Relaxed structures: P42/mnm MgH2(100) on Fd-3m Si(110)

3 cells of MgH2(100) on 2 of Si(110), with [01-1] along [001]; the film is strained by +5.0% and −0.7% in the plane and −1.8% along its normal. The learned potential PET-MAD placed the film on the substrate, for up to three pairs of terminations. DFT then relaxed up to 6 Å on each side of the interface, with the rest of the substrate held and the rest of the film rigid, and the same atoms of each slab alone.

The interface (58 H, 27 Mg and 48 Si atoms), relaxed in r2SCAN+rVV10:
133
Lattice="0 5.431 0 -7.6806 0 0 0 0 57.6" pbc="T T F"
H -7.673 2.223 7.261
H -3.832 2.223 7.261
H -5.749 4.58 7.261
H -1.909 4.58 7.261
Si -5.753 0.02 8.477
Si -1.913 0.02 8.477
Si -7.672 1.355 8.478
Si -3.832 1.355 8.478
Si -7.675 2.723 10.377
Si -3.835 2.723 10.377
Si -5.754 4.077 10.376
Si -1.914 4.077 10.376
Si -5.758 0.004 12.291
Si -1.918 0.004 12.291
Si -7.677 1.359 12.29
Si -3.836 1.359 12.29
Si -3.84 2.716 14.204
Si 0 2.716 14.204
Si -5.76 4.073 14.204
Si -1.92 4.073 14.204
Si -5.76 0 16.125
Si -1.92 0 16.125
Si -3.84 1.358 16.125
Si 0 1.358 16.125
Si -3.84 2.716 18.045
Si 0 2.716 18.045
Si -5.76 4.073 18.045
Si -1.92 4.073 18.045
Si -5.76 0 19.965
Si -1.92 0 19.965
Si -3.84 1.358 19.965
Si 0 1.358 19.965
Si -3.84 2.716 21.885
Si 0 2.716 21.885
Si -5.76 4.073 21.885
Si -1.92 4.073 21.885
Si -5.76 0 23.805
Si -1.92 0 23.805
Si -3.84 1.358 23.805
Si 0 1.358 23.805
Si -3.847 2.711 25.724
Si -0.009 2.708 25.729
Si -5.768 4.07 25.726
Si -1.928 4.071 25.734
Si -5.755 0.016 27.639
Si -0.03 1.32 27.637
Si -3.832 1.373 27.649
Si -1.954 5.404 27.671
Si -0.118 2.81 29.449
Si -5.69 3.948 29.45
Si -3.786 2.577 29.648
Si -2.028 4.169 29.667
H -0.112 1.949 30.719
H -5.722 4.76 30.744
H -5.963 1.186 31.929
Mg -4.07 1.327 31.935
Mg -6.46 2.982 32.033
Mg -1.438 4.982 32.087
H -7.33 4.641 32.59
H -2.208 1.159 32.655
H -4.717 2.977 32.803
H -4.5 0.114 33.31
H -2.206 3.791 33.31
H -7.469 2.154 33.365
Mg -6.431 0.489 33.84
Mg -1.461 2.17 34.176
Mg -3.98 3.975 34.196
H -0.65 0.488 34.819
H -5.823 4.243 34.875
H -3.217 2.339 34.952
H -5.753 1.506 35.349
H -0.686 3.256 35.514
H -3.201 5.074 35.511
Mg -4.003 1.261 36.297
Mg -6.56 3.102 36.254
Mg -1.401 4.91 36.293
H -2.204 1.085 37.133
H -4.765 2.896 37.133
H -7.325 4.706 37.133
H -4.768 0.175 37.628
H -7.328 1.985 37.628
H -2.208 3.795 37.628
Mg -6.546 0.381 38.482
Mg -1.426 2.191 38.482
Mg -3.986 4.001 38.482
H -0.641 0.586 39.333
H -3.201 2.397 39.333
H -5.762 4.207 39.333
H -5.764 1.488 39.828
H -0.643 3.299 39.828
H -3.204 5.109 39.828
Mg -3.984 1.286 40.675
Mg -6.544 3.096 40.675
Mg -1.424 4.906 40.675
H -2.204 1.085 41.523
H -4.765 2.896 41.523
H -7.325 4.706 41.523
H -4.768 0.175 42.017
H -7.328 1.985 42.017
H -2.208 3.795 42.017
Mg -6.546 0.381 42.871
Mg -1.426 2.191 42.871
Mg -3.986 4.001 42.871
H -0.641 0.586 43.722
H -3.201 2.397 43.722
H -5.762 4.207 43.722
H -5.764 1.488 44.217
H -0.643 3.299 44.217
H -3.204 5.109 44.217
Mg -3.984 1.286 45.064
Mg -6.544 3.096 45.064
Mg -1.424 4.906 45.064
H -2.203 1.089 45.888
H -4.763 2.899 45.888
H -7.324 4.709 45.888
H -4.77 0.173 46.392
H -7.331 1.983 46.392
H -2.21 3.794 46.392
Mg -6.544 0.379 47.245
Mg -1.424 2.19 47.245
Mg -3.984 4 47.245
H -0.675 0.533 48.042
H -3.235 2.344 48.042
H -5.795 4.154 48.042
H -5.82 1.404 48.659
H -0.7 3.215 48.659
H -3.26 5.025 48.659
Mg -3.913 1.381 49.494
Mg -6.473 3.191 49.494
Mg -1.353 5.001 49.494
H -2.326 0.914 50.437
H -4.886 2.725 50.437
H -7.446 4.535 50.437

The strained slab of P42/mnm MgH2(100) alone (54 H and 27 Mg atoms), relaxed in r2SCAN+rVV10:
81
Lattice="0 5.431 0 -7.6806 0 0 0 0 33.6" pbc="T T F"
H -5.67 1.602 7.026
H -0.551 3.412 7.026
H -3.112 5.223 7.026
Mg -4.075 1.145 7.971
Mg -6.636 2.955 7.97
Mg -1.516 4.765 7.97
H -2.184 1.115 8.806
H -4.744 2.925 8.807
H -7.304 4.735 8.806
H -4.776 0.162 9.398
H -7.337 1.972 9.397
H -2.216 3.782 9.397
Mg -6.581 0.327 10.224
Mg -1.46 2.137 10.224
Mg -4.02 3.948 10.224
H -0.671 0.537 11.071
H -3.231 2.348 11.071
H -5.791 4.159 11.071
H -5.793 1.442 11.565
H -0.671 3.252 11.564
H -3.232 5.063 11.565
Mg -4.016 1.238 12.414
Mg -6.576 3.048 12.414
Mg -1.456 4.858 12.414
H -2.235 1.041 13.26
H -4.795 2.851 13.26
H -7.355 4.662 13.26
H -4.798 0.131 13.755
H -7.358 1.941 13.755
H -2.238 3.751 13.755
Mg -6.576 0.337 14.609
Mg -1.456 2.147 14.609
Mg -4.016 3.957 14.609
H -0.671 0.542 15.46
H -3.231 2.353 15.46
H -5.792 4.163 15.46
H -5.794 1.444 15.954
H -0.673 3.254 15.954
H -3.234 5.065 15.954
Mg -4.014 1.241 16.801
Mg -6.574 3.052 16.801
Mg -1.454 4.862 16.801
H -2.235 1.041 17.649
H -4.795 2.851 17.649
H -7.355 4.662 17.649
H -4.798 0.131 18.144
H -7.358 1.941 18.144
H -2.238 3.751 18.144
Mg -6.576 0.337 18.998
Mg -1.456 2.147 18.998
Mg -4.016 3.957 18.998
H -0.671 0.542 19.849
H -3.231 2.353 19.849
H -5.792 4.163 19.849
H -5.794 1.444 20.344
H -0.673 3.254 20.344
H -3.234 5.065 20.344
Mg -4.014 1.241 21.191
Mg -6.574 3.052 21.191
Mg -1.454 4.862 21.191
H -2.233 1.044 22.015
H -4.793 2.855 22.015
H -7.354 4.665 22.015
H -4.8 0.129 22.519
H -7.361 1.939 22.519
H -2.24 3.749 22.519
Mg -6.574 0.335 23.372
Mg -1.454 2.146 23.372
Mg -4.014 3.956 23.372
H -0.705 0.489 24.169
H -3.265 2.299 24.169
H -5.825 4.11 24.169
H -5.85 1.36 24.785
H -0.73 3.17 24.785
H -3.29 4.981 24.785
Mg -3.943 1.336 25.621
Mg -6.503 3.147 25.621
Mg -1.383 4.957 25.621
H -2.356 0.87 26.564
H -4.916 2.68 26.564
H -7.476 4.491 26.564
